Relaxed surfaces of HfTi3C4 (Pm-3m)

Miller indices refer to the conventional cell with roughly a = 4.4 Å. A slab's termination, or an adsorbate's site, needn't be the most stable one. Unless it was free, the lattice is the bulk crystal's, which may come from another functional.

A (100) slab (12 C, 3 Hf and 9 Ti atoms), relaxed in r2SCAN with the first 8 atoms held:
24
Lattice="4.4192 0 0 0 4.4192 0 0 0 26.0481" pbc="T T F"
C 0 0 11.919
Ti 2.21 0 11.919
Ti 0 2.21 11.919
C 2.21 2.21 11.919
Hf 0 0 14.129
C 2.21 0 14.129
C 0 2.21 14.129
Ti 2.21 2.21 14.129
C 0 0 7.438
C 2.21 2.21 7.529
Ti 2.21 0 7.599
Ti 0 2.21 7.599
Hf 0 0 9.725
C 2.21 0 9.698
C 0 2.21 9.698
Ti 2.21 2.21 9.738
Ti 2.21 0 16.311
Ti 0 2.21 16.311
C 2.21 2.21 16.33
C 0 0 16.365
Ti 2.21 2.21 18.383
Hf 0 0 18.546
C 2.21 0 18.531
C 0 2.21 18.531
